Relaxed structures from a DFT study of an adatom of Sn on free-standing monolayer SnSe (puckered)

They can include metastable forms and reference structures, such as a clean host or a free molecule. Learned potentials proposed many of the starting structures, and made any amorphous part.

A slab (Se50Sn51, charge +2), relaxed in r2SCAN+rVV10:
101
Lattice="20.8404 0 0 0 22.4615 0 0 0 19" pbc="T T F"
Sn 0.052 4.61 7.295
Sn 16.62 4.612 7.293
Sn 0.021 9.033 7.313
Sn 16.652 9.034 7.314
Sn 0.019 13.459 7.337
Sn 16.653 13.458 7.338
Sn 0.04 17.9 7.33
Sn 16.631 17.9 7.33
Sn 8.336 0.016 7.413
Sn 4.176 0.071 7.42
Sn 12.496 0.072 7.42
Sn 16.681 0.078 7.361
Sn 20.831 0.075 7.359
Sn 4.183 4.5 7.38
Sn 8.336 4.503 7.401
Sn 12.49 4.501 7.38
Sn 4.203 9.007 7.359
Sn 8.335 8.962 7.392
Sn 12.467 9.008 7.359
Sn 4.204 13.479 7.385
Sn 8.336 13.503 7.417
Sn 12.468 13.477 7.385
Sn 4.183 18.02 7.421
Sn 8.337 18.021 7.431
Sn 12.489 18.02 7.422
Se 18.755 2.787 7.542
Se 18.755 20.635 7.478
Se 2.113 7.157 7.628
Se 14.559 7.158 7.628
Se 18.757 7.17 7.582
Se 2.118 11.615 7.637
Se 14.554 11.613 7.638
Se 18.757 11.611 7.615
Se 18.756 16.09 7.626
Se 6.25 2.637 7.702
Se 10.423 2.638 7.703
Se 2.054 2.65 7.719
Se 14.617 2.652 7.719
Se 6.251 7.095 7.672
Se 10.42 7.095 7.671
Se 6.281 11.619 7.695
Se 10.39 11.618 7.695
Se 2.108 16.104 7.677
Se 14.564 16.103 7.676
Se 6.243 16.162 7.712
Se 10.43 16.162 7.711
Se 6.232 20.639 7.72
Se 10.44 20.639 7.72
Se 2.038 20.684 7.665
Se 14.634 20.685 7.665
Se 20.757 0.577 10.049
Se 16.681 4.98 9.976
Se 20.832 4.979 9.978
Se 0.006 9.383 9.992
Se 4.175 9.369 10.042
Se 12.497 9.367 10.043
Se 16.667 9.382 9.993
Se 0.007 13.827 10.016
Se 16.665 13.826 10.017
Se 0.005 18.339 10.038
Se 16.666 18.338 10.037
Sn 18.755 19.915 9.976
Se 4.133 0.449 10.106
Se 8.336 0.401 10.092
Se 12.539 0.45 10.105
Se 16.752 0.577 10.052
Se 4.139 4.887 10.06
Se 8.335 4.883 10.082
Se 12.532 4.889 10.06
Se 8.336 9.329 10.075
Se 4.183 13.851 10.067
Se 8.337 13.9 10.096
Se 12.489 13.851 10.067
Se 4.117 18.43 10.095
Se 8.336 18.386 10.111
Se 12.555 18.43 10.096
Sn 18.751 2.826 10.197
Sn 6.272 6.758 10.344
Sn 10.396 6.759 10.344
Sn 2.126 6.855 10.299
Sn 14.543 6.857 10.298
Sn 18.757 6.913 10.26
Sn 2.095 11.248 10.311
Sn 14.577 11.247 10.312
Sn 18.756 11.25 10.291
Sn 2.106 15.665 10.343
Sn 14.565 15.665 10.342
Sn 18.756 15.659 10.303
Sn 2.112 20.338 10.326
Sn 14.559 20.339 10.326
Sn 6.281 2.273 10.375
Sn 10.391 2.273 10.376
Sn 2.209 2.467 10.395
Sn 14.459 2.471 10.396
Sn 6.266 11.218 10.362
Sn 10.405 11.217 10.362
Sn 6.258 15.749 10.377
Sn 10.415 15.749 10.377
Sn 6.254 20.249 10.39
Sn 10.417 20.249 10.39
Sn 18.756 22.233 11.707

A slab (Se50Sn51, charge +2), relaxed in r2SCAN+rVV10:
101
Lattice="20.8404 0 0 0 22.4615 0 0 0 19" pbc="T T F"
Sn 20.837 0.124 7.208
Sn 0 17.772 7.17
Sn 4.21 4.555 7.342
Sn 16.628 4.557 7.344
Sn -0.001 8.998 7.342
Sn -0.001 13.41 7.333
Sn 8.345 0.033 7.433
Sn 12.495 0.031 7.43
Sn 4.206 0.152 7.431
Sn 16.634 0.152 7.433
Sn 8.344 4.491 7.434
Sn 12.494 4.491 7.433
Sn -0.001 4.619 7.382
Sn 4.21 9.004 7.372
Sn 8.37 8.978 7.401
Sn 12.469 8.978 7.403
Sn 16.63 9.004 7.373
Sn 4.209 13.44 7.362
Sn 16.631 13.442 7.364
Sn 8.346 13.529 7.448
Sn 12.494 13.529 7.448
Sn 4.16 18.009 7.442
Sn 16.68 18.01 7.446
Sn 8.336 18.061 7.471
Sn 12.505 18.061 7.473
Se 2 20.722 7.546
Se 2.108 7.146 7.637
Se 18.732 7.146 7.64
Se 2.108 11.589 7.634
Se 18.731 11.589 7.636
Se 2.13 16.052 7.619
Se 18.711 16.053 7.62
Se 18.838 20.72 7.552
Se 6.235 2.616 7.717
Se 10.419 2.616 7.724
Se 14.604 2.618 7.716
Se 2.099 2.737 7.685
Se 18.739 2.737 7.684
Se 6.295 7.133 7.687
Se 10.42 7.069 7.705
Se 14.545 7.133 7.687
Se 6.313 11.611 7.691
Se 14.528 11.612 7.693
Se 10.42 11.695 7.738
Se 6.208 16.204 7.744
Se 10.421 16.199 7.746
Se 14.633 16.204 7.745
Se 6.21 20.665 7.709
Se 14.63 20.666 7.71
Se 10.42 20.62 7.751
Se -0.001 0.787 9.887
Se 0.002 18.183 9.851
Se 4.185 4.933 10.02
Se 16.655 4.933 10.023
Se 0 9.358 10.017
Se 4.193 9.371 10.047
Se 16.646 9.371 10.048
Se 0.001 13.798 10.01
Se 4.184 13.821 10.042
Se 16.656 13.823 10.044
Se 4.085 0.42 10.111
Se 8.313 0.394 10.117
Se 12.524 0.394 10.114
Se 16.751 0.425 10.111
Se 8.33 4.853 10.109
Se 12.509 4.854 10.108
Se 0 4.956 10.052
Se 8.364 9.362 10.081
Se 12.475 9.362 10.082
Se 8.325 13.936 10.129
Se 12.514 13.935 10.13
Se 8.287 18.431 10.146
Se 12.556 18.431 10.149
Sn 1.962 20.082 10.063
Sn 18.883 20.076 10.067
Se 4.041 18.493 10.165
Se 16.799 18.492 10.17
Sn 2.094 6.831 10.316
Sn 18.747 6.831 10.318
Sn 2.099 11.217 10.314
Sn 18.741 11.217 10.316
Sn 2.086 15.624 10.3
Sn 18.756 15.626 10.301
Sn 6.244 2.269 10.395
Sn 10.419 2.269 10.395
Sn 14.592 2.272 10.394
Sn 2.251 2.542 10.36
Sn 18.587 2.543 10.359
Sn 10.419 6.723 10.382
Sn 6.298 6.777 10.361
Sn 14.541 6.776 10.361
Sn 6.275 11.225 10.362
Sn 10.419 11.227 10.402
Sn 14.565 11.226 10.364
Sn 6.24 15.719 10.399
Sn 14.598 15.719 10.4
Sn 10.419 15.811 10.411
Sn 10.421 20.251 10.428
Sn 6.279 20.385 10.382
Sn 14.561 20.387 10.383
Sn 0.001 21.503 11.83

A slab (Se50Sn51), relaxed in r2SCAN+rVV10:
101
Lattice="20.8404 0 0 0 22.4615 0 0 0 19" pbc="T T F"
Sn 20.76 19.68 7.326
Sn 4.141 13.512 7.866
Sn 8.268 4.533 8.039
Sn 12.531 8.903 8.03
Sn 4.15 9.058 7.991
Sn 8.281 9.125 7.991
Sn 8.479 13.35 7.979
Sn 12.609 13.485 8.048
Sn 20.756 13.483 8.048
Se 2.392 15.682 7.972
Sn 4.266 17.761 8.041
Sn 8.402 17.95 8.043
Sn 8.269 0.001 8.144
Sn 4.185 4.574 8.126
Sn 12.344 4.629 8.101
Sn 16.715 8.941 8.094
Sn 0.006 9.024 8.076
Sn 4.113 0.006 8.174
Sn 12.419 0.088 8.164
Sn 16.48 0.324 8.197
Sn 0.056 4.575 8.206
Sn 16.585 4.602 8.189
Se 6.512 11.412 8.185
Se 10.664 11.492 8.222
Se 1.997 11.664 8.241
Sn 16.703 13.505 8.182
Se 6.432 15.969 8.218
Sn 12.557 18.064 8.165
Se 14.723 6.938 8.334
Se 10.522 7.044 8.252
Se 2.09 7.159 8.343
Se 6.224 7.214 8.267
Se 14.671 11.64 8.347
Se 10.517 16.159 8.322
Se 6.211 2.641 8.356
Se 10.332 2.686 8.368
Se 14.585 2.683 8.396
Se 18.795 7.115 8.401
Se 18.708 11.562 8.35
Sn 16.715 18.192 8.374
Se 6.183 20.606 8.365
Se 10.403 20.634 8.4
Sn 20.772 0.428 8.465
Se 18.891 2.594 8.533
Se 2.12 2.711 8.534
Se 14.697 16.258 8.453
Se 14.569 20.769 8.522
Se 18.729 16.266 8.707
Se 2.1 20.503 8.761
Se 18.796 20.889 8.807
Sn 0.137 17.621 9.332
Se 4.357 13.652 10.537
Se 4.172 9.481 10.638
Se 8.52 13.679 10.633
Se 8.278 5 10.685
Se 12.629 9.221 10.688
Se 8.486 9.314 10.661
Se 0.028 9.399 10.739
Se 20.779 13.78 10.73
Se 12.571 13.884 10.713
Sn 1.987 15.762 10.677
Se 4.26 17.997 10.714
Se 8.341 18.324 10.715
Se 8.286 0.392 10.803
Se 4.213 0.457 10.822
Se 12.391 0.51 10.819
Se 12.484 4.893 10.767
Se 4.221 5.003 10.773
Se 16.682 9.333 10.757
Se 12.494 18.409 10.837
Se 16.568 0.623 10.858
Se 16.769 4.838 10.861
Se 0.068 4.975 10.859
Sn 10.326 6.892 10.935
Sn 10.447 11.23 10.904
Sn 2.097 11.34 10.925
Sn 6.236 11.404 10.862
Se 16.626 13.807 10.868
Sn 6.209 15.693 10.898
Sn 6.269 2.311 11.036
Sn 10.293 2.327 11.047
Sn 14.496 6.782 11.015
Sn 2.139 6.877 11.026
Sn 6.256 6.912 10.952
Sn 14.604 11.169 11.01
Sn 18.765 11.218 11.02
Sn 10.432 15.663 10.973
Se 16.605 18.54 11.037
Sn 6.139 20.016 11.001
Sn 14.393 2.455 11.083
Sn 18.807 6.805 11.079
Sn 14.577 15.767 11.092
Sn 10.353 20.231 11.06
Se 0.163 0.473 11.152
Sn 2.231 2.384 11.218
Sn 18.565 2.507 11.195
Sn 14.48 20.341 11.192
Sn 18.706 15.547 11.295
Sn 1.804 20.605 11.455
Sn 18.475 20.572 11.516
Se 20.551 18.866 11.674

A slab (Se50Sn51), relaxed in r2SCAN+rVV10:
101
Lattice="20.8404 0 0 0 22.4615 0 0 0 19" pbc="T T F"
Sn 4.232 4.583 7.136
Sn 4.205 9.011 7.122
Sn 8.389 9.025 7.109
Sn 20.761 0 7.246
Sn 8.38 4.492 7.222
Sn 12.497 9.016 7.156
Sn 16.651 9.04 7.185
Sn 20.831 9.034 7.161
Sn 4.169 13.508 7.169
Sn 8.328 13.507 7.156
Sn 12.472 13.533 7.169
Sn 16.642 13.535 7.225
Sn 20.834 13.518 7.223
Sn 8.36 0.055 7.313
Sn 4.161 0.157 7.345
Sn 12.551 4.469 7.263
Sn 16.654 4.52 7.258
Sn 0.018 4.585 7.256
Sn 4.146 18.043 7.337
Sn 12.485 18.026 7.305
Sn 8.318 18.097 7.313
Sn 12.59 0.012 7.4
Se 10.445 7.126 7.416
Se 2.087 7.17 7.412
Se 6.288 7.157 7.397
Se 2.087 11.644 7.424
Se 6.251 11.646 7.381
Se 10.367 11.62 7.382
Se 14.564 11.668 7.428
Se 18.747 11.66 7.449
Sn 16.605 17.958 7.376
Sn 20.768 17.976 7.396
Se 6.261 2.638 7.513
Se 10.456 2.615 7.548
Se 2.141 2.78 7.53
Se 14.582 7.159 7.462
Se 18.736 7.178 7.458
Se 14.517 16.075 7.468
Se 6.217 16.211 7.521
Se 10.378 16.209 7.503
Se 14.627 2.611 7.63
Se 18.754 2.725 7.633
Se 18.738 16.093 7.566
Se 2.076 16.164 7.575
Se 10.444 20.64 7.607
Se 2.001 20.691 7.576
Se 6.209 20.703 7.58
Sn 16.8 22.451 7.578
Se 14.681 20.62 7.73
Se 18.904 20.664 8.12
Se 0.096 0.899 9.813
Se 4.226 5.011 9.794
Se 0.005 9.406 9.828
Se 4.192 9.398 9.785
Se 8.347 9.395 9.766
Se 12.488 9.421 9.817
Se 16.647 9.435 9.847
Se 4.206 13.819 9.841
Se 12.408 13.814 9.818
Se 8.303 13.876 9.833
Se 8.357 4.937 9.866
Se 12.501 4.947 9.908
Se 0.022 5.027 9.907
Se 16.665 4.984 9.914
Se 0.016 13.821 9.903
Se 16.645 13.849 9.902
Se 8.339 0.438 9.98
Se 4.139 0.502 9.998
Se 16.517 18.056 10.029
Se 12.476 18.338 9.992
Se 8.287 18.434 9.985
Se 4.133 18.457 10.039
Se 12.521 0.419 10.056
Sn 10.42 6.82 10.097
Sn 14.548 6.844 10.135
Sn 2.136 6.878 10.091
Sn 6.325 6.864 10.075
Sn 18.761 6.881 10.132
Sn 2.106 11.26 10.089
Sn 6.281 11.251 10.055
Sn 10.438 11.318 10.063
Sn 14.554 11.31 10.098
Sn 18.748 11.277 10.112
Se 0.063 18.144 10.115
Sn 1.975 20.055 10.109
Se 16.724 0.521 10.205
Sn 6.264 2.332 10.195
Sn 10.451 2.295 10.225
Sn 2.251 2.59 10.233
Sn 2.104 15.642 10.222
Sn 6.251 15.71 10.161
Sn 10.423 15.702 10.153
Sn 18.727 15.672 10.222
Sn 14.623 15.832 10.17
Sn 6.269 20.37 10.244
Sn 14.584 2.313 10.316
Sn 18.64 2.567 10.313
Sn 10.42 20.244 10.265
Sn 14.641 20.067 10.362
Sn 19.048 20.158 10.791
Sn 0.52 21.779 11.891

A slab (Se50Sn51), relaxed in r2SCAN+rVV10:
101
Lattice="20.8404 0 0 0 22.4615 0 0 0 19" pbc="T T F"
Sn 4.15 13.537 7.237
Sn 8.351 13.541 7.212
Sn 12.568 13.513 7.197
Sn 16.676 13.495 7.202
Sn 8.38 17.965 7.232
Sn 12.547 17.969 7.218
Sn 12.5 9.01 7.282
Sn 16.677 8.968 7.327
Sn 20.777 9.028 7.278
Sn 4.165 9.078 7.31
Sn 8.391 9.056 7.264
Sn 20.819 13.532 7.253
Sn 16.726 18.049 7.298
Sn 12.514 0.032 7.363
Sn 16.697 0.083 7.441
Sn 12.453 4.504 7.414
Sn 4.272 4.602 7.363
Sn 16.65 4.566 7.441
Se 10.505 16.028 7.417
Sn 4.153 18.046 7.36
Sn 0.003 18.061 7.353
Sn 8.371 22.402 7.386
Sn 0.097 4.459 7.547
Sn 8.304 4.51 7.501
Se 14.659 11.564 7.472
Se 18.751 11.65 7.518
Se 2.069 11.666 7.515
Se 6.238 11.661 7.488
Se 10.444 11.692 7.463
Se 6.223 16.165 7.501
Se 14.679 16.162 7.478
Se 18.78 16.166 7.532
Se 10.473 20.573 7.543
Se 14.564 7.133 7.605
Se 2.032 7.223 7.62
Se 6.286 7.248 7.633
Se 10.417 7.154 7.626
Se 2.06 16.16 7.561
Se 6.338 20.46 7.623
Se 14.607 20.652 7.588
Sn 4.266 22.407 7.597
Sn 0.09 0.268 7.659
Se 10.366 2.641 7.709
Se 14.572 2.677 7.707
Se 18.804 7.066 7.692
Se 18.746 2.704 7.772
Se 2.052 20.712 7.77
Se 18.863 20.804 7.759
Se 6.216 2.7 7.918
Se 2.29 2.706 7.957
Se 8.373 9.517 9.92
Se 12.506 9.482 9.929
Se 20.811 9.498 9.928
Se 4.169 13.906 9.903
Se 8.339 13.904 9.875
Se 12.591 13.854 9.853
Se 16.685 13.89 9.865
Se 20.826 13.889 9.922
Se 8.474 18.175 9.885
Se 12.538 18.289 9.883
Se 8.402 0.193 10.048
Se 12.473 0.363 10.047
Se 4.165 5.345 9.99
Se 16.699 9.38 9.978
Se 4.149 9.493 9.967
Se 4.153 18.321 10.047
Se 20.821 18.339 10.03
Se 16.702 18.387 9.974
Se 16.55 0.37 10.125
Se 12.464 4.927 10.07
Se 8.331 5.011 10.143
Se 16.602 4.991 10.106
Sn 10.469 11.392 10.146
Sn 10.439 15.802 10.102
Sn 14.609 15.753 10.15
Se 0.048 4.991 10.181
Sn 14.592 11.326 10.15
Sn 18.718 11.334 10.194
Sn 2.052 11.375 10.19
Sn 6.279 11.387 10.158
Sn 2.074 15.762 10.217
Sn 6.266 15.779 10.168
Sn 18.753 15.761 10.194
Sn 10.404 20.16 10.216
Sn 14.563 20.185 10.24
Sn 10.428 6.833 10.309
Sn 14.495 6.835 10.288
Sn 6.422 7.041 10.314
Sn 2.093 7.132 10.298
Sn 6.294 20.186 10.32
Se 4.412 22.381 10.276
Se 20.753 0.614 10.366
Sn 10.346 2.147 10.355
Sn 14.475 2.264 10.361
Sn 18.501 2.289 10.427
Sn 18.623 6.884 10.365
Sn 2.119 20.189 10.401
Sn 18.765 20.216 10.382
Sn 3.231 2.72 10.458
Sn 6.164 2.133 10.562
Sn 0.621 2.835 11.803

A slab (Se50Sn51, net moment 2 μB), relaxed in r2SCAN+rVV10:
101
Lattice="20.8404 0 0 0 22.4615 0 0 0 19" pbc="T T F"
Sn 20.837 0.021 7.097
Sn 4.217 4.558 7.139
Sn 16.624 4.559 7.142
Sn 0.001 9.033 7.138
Sn 4.195 9.027 7.141
Sn 8.363 9.019 7.136
Sn 12.478 9.02 7.137
Sn 16.648 9.027 7.143
Sn 8.342 4.489 7.205
Sn 12.502 4.49 7.206
Sn 0.001 4.58 7.182
Sn 0.001 13.509 7.189
Sn 4.183 13.511 7.174
Sn 8.347 13.511 7.155
Sn 12.496 13.511 7.155
Sn 16.659 13.512 7.175
Sn 8.341 18.032 7.24
Sn 12.5 18.033 7.242
Sn 8.308 0.021 7.278
Sn 12.533 0.021 7.277
Sn 4.13 0.07 7.317
Sn 16.712 0.069 7.321
Sn 0.001 17.967 7.29
Sn 4.184 17.988 7.304
Sn 16.657 17.988 7.301
Se 10.421 7.126 7.413
Se 2.094 7.17 7.403
Se 6.277 7.161 7.415
Se 14.566 7.161 7.416
Se 18.747 7.17 7.404
Se 2.093 11.644 7.415
Se 6.265 11.645 7.401
Se 10.421 11.627 7.386
Se 14.578 11.646 7.402
Se 18.748 11.644 7.415
Se 6.266 16.136 7.447
Se 14.574 16.136 7.448
Se 6.248 2.631 7.5
Se 10.422 2.62 7.49
Se 14.595 2.631 7.502
Se 2.124 2.745 7.478
Se 18.718 2.746 7.477
Se 2.087 16.115 7.495
Se 18.753 16.115 7.495
Se 10.421 16.175 7.468
Se 10.42 20.632 7.528
Se 6.198 20.636 7.556
Se 14.643 20.637 7.557
Se 1.999 20.689 7.61
Se 18.84 20.685 7.619
Se 0.002 0.845 9.703
Se 0.001 4.988 9.84
Se 4.194 4.971 9.804
Se 16.649 4.97 9.808
Se 0.001 9.4 9.807
Se 4.184 9.406 9.805
Se 8.349 9.404 9.799
Se 12.493 9.403 9.8
Se 16.657 9.406 9.807
Se 4.191 13.853 9.846
Se 8.35 13.855 9.816
Se 12.492 13.857 9.817
Se 16.651 13.854 9.847
Se 8.329 0.411 9.941
Se 12.513 0.411 9.941
Se 8.343 4.92 9.859
Se 12.499 4.92 9.86
Se 0.001 13.835 9.861
Se 8.33 18.378 9.917
Se 12.51 18.378 9.918
Se 4.119 0.467 9.976
Se 16.722 0.468 9.98
Se 0.004 18.244 9.982
Se 4.227 18.227 9.988
Se 16.613 18.229 9.985
Sn 2.103 6.847 10.075
Sn 6.297 6.828 10.085
Sn 10.421 6.794 10.088
Sn 14.545 6.827 10.086
Sn 18.74 6.847 10.076
Sn 2.094 11.264 10.08
Sn 6.276 11.274 10.072
Sn 10.421 11.303 10.063
Sn 14.566 11.273 10.073
Sn 18.749 11.264 10.081
Sn 10.42 15.699 10.124
Sn 6.233 15.771 10.12
Sn 14.609 15.772 10.121
Sn 6.256 2.291 10.176
Sn 10.421 2.277 10.163
Sn 14.585 2.292 10.178
Sn 2.219 2.524 10.17
Sn 18.625 2.523 10.17
Sn 2.097 15.692 10.155
Sn 18.745 15.692 10.154
Sn 2.034 20.164 10.25
Sn 6.233 20.195 10.211
Sn 10.42 20.242 10.188
Sn 14.607 20.195 10.212
Sn 18.812 20.159 10.258
Sn 0.005 21.831 11.903

A slab (Se50Sn51, charge +1, net moment 1 μB), relaxed in r2SCAN+rVV10:
101
Lattice="20.8404 0 0 0 22.4615 0 0 0 19" pbc="T T F"
Sn 20.815 0.047 7.13
Sn 16.646 4.532 7.238
Sn 4.214 4.568 7.19
Sn 4.198 9.013 7.213
Sn 8.366 9.008 7.23
Sn 12.488 8.995 7.243
Sn 16.645 9.014 7.235
Sn 20.836 9.014 7.209
Sn 4.185 13.475 7.224
Sn 16.638 13.48 7.235
Sn 20.834 13.457 7.218
Sn 20.799 17.88 7.176
Sn 8.358 0.038 7.282
Sn 12.535 0.018 7.316
Sn 4.202 0.149 7.28
Sn 8.361 4.501 7.26
Sn 12.508 4.496 7.277
Sn 0.005 4.588 7.251
Sn 8.345 13.514 7.263
Sn 12.489 13.529 7.272
Sn 4.165 17.994 7.287
Sn 12.504 18.029 7.303
Sn 16.659 17.992 7.322
Sn 8.334 18.06 7.311
Sn 16.698 0.068 7.357
Se 2.026 20.692 7.438
Se 6.252 2.636 7.535
Se 2.116 2.745 7.517
Se 10.424 7.114 7.522
Se 14.569 7.134 7.524
Se 2.097 7.155 7.484
Se 6.286 7.153 7.504
Se 18.735 7.159 7.499
Se 2.097 11.614 7.488
Se 6.28 11.632 7.508
Se 14.545 11.635 7.524
Se 18.738 11.617 7.493
Se 10.412 11.66 7.537
Se 2.097 16.103 7.508
Se 14.592 16.145 7.547
Se 18.726 16.068 7.505
Se 6.218 20.673 7.544
Se 10.428 2.622 7.555
Se 14.596 2.635 7.575
Se 18.754 2.706 7.583
Se 6.226 16.181 7.568
Se 10.403 16.187 7.563
Se 10.432 20.622 7.582
Se 14.64 20.633 7.607
Se 18.834 20.676 7.616
Se 0.025 0.757 9.782
Se 4.119 0.449 9.946
Se 4.193 4.947 9.864
Se 8.335 4.887 9.924
Se 12.498 4.891 9.946
Se 16.669 4.931 9.91
Se 0.008 4.965 9.915
Se 0 9.379 9.88
Se 4.185 9.385 9.884
Se 8.352 9.385 9.904
Se 12.49 9.377 9.916
Se 16.651 9.393 9.905
Se 0.002 13.823 9.891
Se 4.179 13.84 9.899
Se 16.654 13.844 9.91
Se 8.325 13.905 9.941
Se 12.488 13.909 9.941
Se 20.829 18.248 9.861
Se 8.324 0.402 9.958
Se 12.513 0.402 9.986
Se 16.714 0.452 10.027
Se 16.698 18.321 10.006
Se 8.293 18.435 9.981
Se 12.521 18.379 9.981
Se 4.098 18.454 9.995
Sn 2.005 20.058 9.961
Sn 6.252 2.289 10.211
Sn 10.432 2.271 10.227
Sn 2.213 2.509 10.201
Sn 2.106 6.832 10.159
Sn 6.293 6.796 10.175
Sn 10.412 6.758 10.196
Sn 14.549 6.787 10.194
Sn 18.756 6.832 10.173
Sn 2.094 11.24 10.16
Sn 6.266 11.244 10.177
Sn 10.425 11.248 10.204
Sn 18.746 11.245 10.165
Sn 14.568 11.254 10.192
Sn 2.074 15.665 10.178
Sn 6.249 15.711 10.22
Sn 18.738 15.672 10.176
Sn 10.423 15.774 10.225
Sn 14.6 15.759 10.216
Sn 6.278 20.376 10.214
Sn 14.573 2.28 10.25
Sn 18.607 2.506 10.257
Sn 10.429 20.25 10.252
Sn 14.618 20.215 10.268
Sn 18.825 20.207 10.27
Sn 0.508 21.654 11.87

A slab (Se50Sn51, charge +1, net moment 1 μB), relaxed in r2SCAN+rVV10:
101
Lattice="20.8404 0 0 0 22.4615 0 0 0 19" pbc="T T F"
Sn 20.81 20.361 7.22
Sn 8.355 0.029 8.737
Sn 12.484 0.034 8.738
Sn 4.252 0.167 8.697
Sn 16.581 0.185 8.706
Sn 4.19 17.996 8.741
Sn 8.344 17.987 8.733
Sn 12.503 17.994 8.734
Sn 16.658 18.016 8.742
Sn 8.349 4.531 8.789
Sn 12.484 4.535 8.792
Sn 4.214 4.605 8.819
Sn 16.62 4.612 8.826
Sn 0.001 4.652 8.833
Sn 0 9.018 8.835
Sn 4.182 9.021 8.827
Sn 8.349 9.002 8.814
Sn 12.489 8.997 8.814
Sn 16.66 9.016 8.826
Sn 0.002 13.431 8.792
Sn 16.657 13.448 8.789
Sn 4.185 13.457 8.802
Sn 8.344 13.482 8.783
Sn 12.503 13.487 8.784
Sn 20.838 0.569 8.867
Sn 0.018 17.7 8.862
Se 6.232 2.655 9.036
Se 10.418 2.661 9.035
Se 14.605 2.659 9.04
Se 2.186 16.001 9.021
Se 18.683 16.042 9.009
Se 6.24 16.137 9.02
Se 10.426 16.131 9.016
Se 14.61 16.148 9.016
Se 10.421 20.619 9.005
Se 2.042 20.742 8.992
Se 6.231 20.66 8.979
Se 14.61 20.669 8.984
Se 18.781 20.756 9.014
Se 2.081 2.723 9.076
Se 18.759 2.733 9.074
Se 6.257 7.141 9.084
Se 10.422 7.101 9.07
Se 14.584 7.139 9.089
Se 18.754 7.144 9.108
Se 2.091 7.15 9.109
Se 2.092 11.598 9.086
Se 6.29 11.592 9.083
Se 10.426 11.631 9.067
Se 14.564 11.597 9.078
Se 18.752 11.595 9.087
Se 4.141 0.388 11.371
Se 8.333 0.393 11.408
Se 12.504 0.397 11.41
Se 16.698 0.402 11.38
Se 8.34 13.914 11.445
Se 12.511 13.913 11.444
Se 4.126 18.416 11.396
Se 8.321 18.392 11.395
Se 12.526 18.398 11.397
Se 16.714 18.423 11.402
Se 0.004 4.907 11.509
Se 4.185 4.902 11.489
Se 8.325 4.86 11.462
Se 12.513 4.857 11.465
Se 16.656 4.904 11.497
Se 0 9.376 11.505
Se 4.187 9.384 11.498
Se 8.371 9.356 11.486
Se 12.48 9.367 11.485
Se 16.657 9.379 11.496
Se 4.211 13.832 11.476
Se 0.001 13.872 11.455
Se 16.647 13.851 11.456
Se 20.837 18.349 11.461
Se 0.004 0.468 11.577
Sn 6.25 2.246 11.705
Sn 10.418 2.257 11.705
Sn 14.582 2.257 11.711
Sn 10.415 6.726 11.742
Sn 10.422 11.246 11.742
Sn 2.133 15.685 11.713
Sn 18.723 15.701 11.701
Sn 6.265 15.763 11.696
Sn 10.425 15.782 11.693
Sn 14.586 15.767 11.691
Sn 10.421 20.24 11.678
Sn 2.031 20.252 11.675
Sn 6.238 20.269 11.655
Sn 14.603 20.279 11.66
Sn 18.807 20.251 11.693
Sn 2.114 2.31 11.768
Sn 18.731 2.318 11.764
Sn 2.099 6.776 11.78
Sn 6.273 6.758 11.758
Sn 14.563 6.756 11.763
Sn 18.748 6.776 11.78
Sn 2.096 11.242 11.762
Sn 6.281 11.239 11.754
Sn 14.568 11.241 11.751
Sn 18.748 11.24 11.763

A slab (Se50Sn51, charge +2), relaxed in HSE06:
101
Lattice="20.9809 0 0 0 22.5508 0 0 0 19" pbc="T T F"
Sn 0.051 4.651 7.304
Sn 16.735 4.652 7.304
Sn 0.018 9.091 7.314
Sn 16.767 9.091 7.314
Sn 0.018 13.534 7.332
Sn 16.767 13.534 7.331
Sn 0.037 17.991 7.322
Sn 16.748 17.991 7.323
Sn 8.393 0.037 7.394
Sn 4.205 0.094 7.41
Sn 12.581 0.094 7.41
Sn 16.797 0.089 7.369
Sn 20.969 0.089 7.368
Sn 4.214 4.543 7.37
Sn 8.393 4.546 7.383
Sn 12.571 4.544 7.37
Sn 8.393 9.024 7.374
Sn 4.23 9.067 7.351
Sn 12.556 9.067 7.351
Sn 4.23 13.554 7.37
Sn 8.393 13.58 7.398
Sn 12.556 13.554 7.371
Sn 4.212 18.111 7.404
Sn 8.393 18.116 7.412
Sn 12.574 18.111 7.404
Se 18.883 2.816 7.488
Se 18.883 7.216 7.519
Se 18.883 11.677 7.546
Se 18.883 20.735 7.466
Se 6.293 2.669 7.617
Se 10.492 2.67 7.617
Se 14.711 2.685 7.65
Se 6.295 7.147 7.589
Se 10.491 7.147 7.589
Se 2.126 7.205 7.553
Se 14.659 7.205 7.552
Se 2.131 11.68 7.563
Se 6.322 11.687 7.613
Se 10.464 11.687 7.612
Se 14.655 11.68 7.563
Se 2.118 16.189 7.607
Se 6.286 16.246 7.63
Se 10.5 16.246 7.63
Se 14.668 16.189 7.607
Se 18.883 16.172 7.563
Se 6.275 20.74 7.638
Se 10.511 20.74 7.638
Se 2.055 20.786 7.605
Se 14.731 20.786 7.606
Se 2.075 2.684 7.65
Se 16.793 5.015 9.986
Se 20.973 5.014 9.987
Se 0.008 9.438 9.993
Se 4.206 9.427 10.033
Se 12.58 9.427 10.033
Se 16.778 9.438 9.993
Se 0.009 13.898 10.011
Se 16.777 13.899 10.011
Se 16.79 18.433 10.032
Se 20.976 18.433 10.032
Sn 18.884 20.003 9.956
Se 8.393 0.423 10.072
Se 4.17 0.473 10.094
Se 12.616 0.474 10.094
Se 16.868 0.587 10.058
Se 20.899 0.587 10.057
Sn 18.882 2.832 10.135
Se 4.171 4.927 10.051
Se 8.393 4.928 10.064
Se 12.614 4.927 10.051
Se 8.393 9.39 10.056
Se 4.211 13.929 10.052
Se 12.575 13.929 10.052
Se 8.393 13.978 10.074
Se 4.151 18.523 10.076
Se 8.393 18.478 10.089
Se 12.635 18.523 10.076
Sn 2.142 6.901 10.221
Sn 14.643 6.901 10.221
Sn 18.884 6.953 10.194
Sn 2.111 11.314 10.236
Sn 14.675 11.315 10.236
Sn 18.883 11.313 10.22
Sn 18.883 15.737 10.239
Sn 6.328 2.307 10.29
Sn 10.457 2.307 10.29
Sn 2.241 2.505 10.323
Sn 14.544 2.506 10.322
Sn 6.321 6.814 10.26
Sn 10.464 6.814 10.26
Sn 6.308 11.288 10.279
Sn 10.478 11.288 10.279
Sn 2.122 15.746 10.272
Sn 14.664 15.747 10.272
Sn 6.302 15.837 10.296
Sn 10.483 15.837 10.296
Sn 2.136 20.435 10.264
Sn 6.3 20.352 10.308
Sn 10.486 20.352 10.308
Sn 14.651 20.435 10.265
Sn 18.883 22.32 11.696
